Relaxed structures from a DFT study of one Zn atom on free-standing monolayer 1H-MoS2 with a vacancy of one Mo and all its six S neighbours

They can include metastable forms and reference structures, such as a clean host or a free molecule. Learned potentials proposed many of the starting structures, and made any amorphous part.

A slab (Mo26S48Zn), relaxed in r2SCAN+rVV10:
75
Lattice="14.2758 8.2421 0 -14.2758 8.2421 0 0 0 17" pbc="T T F"
S -3.026 1.745 6.961
S 3.024 1.746 6.96
S -1.553 4.431 6.962
S 1.551 4.431 6.961
S -7.973 4.603 6.951
S -4.756 4.555 6.953
S 4.754 4.556 6.953
S 7.971 4.603 6.951
S -6.375 7.337 6.953
S -3.168 7.296 6.953
S -0.001 7.279 6.951
S 3.166 7.296 6.953
S 6.373 7.337 6.953
S -9.663 7.37 6.961
S 9.662 7.371 6.962
S -7.954 10.082 6.953
S -4.736 10.094 6.953
S -1.569 10.089 6.953
S 1.567 10.089 6.953
S 4.734 10.094 6.953
S 7.952 10.082 6.953
S -3.062 12.926 6.961
S 3.06 12.926 6.961
S -0.001 12.992 6.961
Zn 0 0.001 8.5
Mo -1.452 2.611 8.5
Mo 1.45 2.611 8.5
Mo -4.717 2.723 8.5
Mo 4.715 2.723 8.5
Mo -3.161 5.441 8.5
Mo -0.001 5.418 8.5
Mo 3.159 5.441 8.5
Mo -9.584 5.533 8.5
Mo -6.362 5.495 8.5
Mo 6.361 5.495 8.5
Mo 9.583 5.533 8.5
Mo -11.289 8.192 8.5
Mo -4.759 8.242 8.5
Mo -1.579 8.227 8.5
Mo 1.577 8.228 8.5
Mo 4.758 8.242 8.5
Mo 11.289 8.192 8.5
Mo -7.985 8.258 8.5
Mo 7.983 8.258 8.5
Mo -6.337 11.004 8.5
Mo -3.133 11.028 8.5
Mo -0.001 11.039 8.5
Mo 3.131 11.028 8.5
Mo 6.335 11.004 8.5
Mo -1.538 13.924 8.5
Mo 1.535 13.923 8.5
S -3.026 1.746 10.039
S 3.024 1.746 10.039
S -1.553 4.431 10.038
S 1.551 4.431 10.038
S -7.973 4.603 10.049
S -4.756 4.555 10.047
S 4.753 4.556 10.047
S 7.971 4.603 10.049
S -6.375 7.337 10.047
S -3.168 7.296 10.047
S -0.001 7.279 10.049
S 3.166 7.296 10.047
S 6.373 7.337 10.048
S -9.663 7.371 10.039
S 9.662 7.371 10.039
S -7.954 10.082 10.047
S -4.736 10.094 10.047
S -1.568 10.089 10.047
S 1.566 10.089 10.047
S 4.734 10.094 10.048
S 7.952 10.083 10.047
S -3.062 12.926 10.039
S 3.06 12.926 10.038
S -0.001 12.992 10.038
